Relaxed crystal structures

TaV3Te8 (P-6m2), relaxed in r2SCAN+rVV10:
{"group": "P-6m2", "cell": {"a": 3.65, "c": 27.404}, "sites": [["Ta", "1a", 0, 0, 0], ["V", "1d", "1/3", "2/3", 0.5], ["V", "2g", 0, 0, 0.2522], ["Te", "2g", 0, 0, 0.4374], ["Te", "2h", "1/3", "2/3", 0.0667], ["Te", "2i", "2/3", "1/3", 0.1899], ["Te", "2i", "2/3", "1/3", 0.3149]]}

Nb3VTe8 (P-6m2), relaxed in r2SCAN+rVV10:
{"group": "P-6m2", "cell": {"a": 3.699, "c": 27.41}, "sites": [["Nb", "1a", 0, 0, 0], ["Nb", "2h", "1/3", "2/3", 0.2543], ["V", "1d", "1/3", "2/3", 0.5], ["Te", "2g", 0, 0, 0.4384], ["Te", "2h", "1/3", "2/3", 0.0665], ["Te", "2i", "2/3", "1/3", 0.1875], ["Te", "2i", "2/3", "1/3", 0.3204]]}

MnNb3Se8 (P-6m2), relaxed in r2SCAN+rVV10:
{"group": "P-6m2", "cell": {"a": 3.477, "c": 25.189}, "sites": [["Mn", "1a", 0, 0, 0], ["Nb", "1d", "1/3", "2/3", 0.5], ["Nb", "2g", 0, 0, 0.2435], ["Se", "2g", 0, 0, 0.4338], ["Se", "2h", "1/3", "2/3", 0.058], ["Se", "2i", "2/3", "1/3", 0.1776], ["Se", "2i", "2/3", "1/3", 0.3098]]}

MnNb3Se8 (P63/mmc), relaxed in r2SCAN+rVV10:
{"group": "P6_3/mmc", "cell": {"a": 6.909, "c": 12.639}, "sites": [["Mn", "2b", 0, 0, 0.25], ["Nb", "6h", 0.5033, 0.0066, 0.25], ["Se", "4f", "1/3", "2/3", 0.6148], ["Se", "12k", 0.1624, 0.3248, 0.1233]]}

NbV3Te8 (P-6m2), relaxed in r2SCAN+rVV10:
{"group": "P-6m2", "cell": {"a": 3.656, "c": 27.248}, "sites": [["Nb", "1a", 0, 0, 0], ["V", "1d", "1/3", "2/3", 0.5], ["V", "2g", 0, 0, 0.2514], ["Te", "2g", 0, 0, 0.4372], ["Te", "2h", "1/3", "2/3", 0.0674], ["Te", "2i", "2/3", "1/3", 0.1889], ["Te", "2i", "2/3", "1/3", 0.3143]]}

NbV3Se8 (P-6m2), relaxed in r2SCAN+rVV10:
{"group": "P-6m2", "cell": {"a": 3.378, "c": 25.486}, "sites": [["Nb", "1a", 0, 0, 0], ["V", "1d", "1/3", "2/3", 0.5], ["V", "2h", "1/3", "2/3", 0.2522], ["Se", "2g", 0, 0, 0.4384], ["Se", "2h", "1/3", "2/3", 0.0667], ["Se", "2i", "2/3", "1/3", 0.1904], ["Se", "2i", "2/3", "1/3", 0.3137]]}
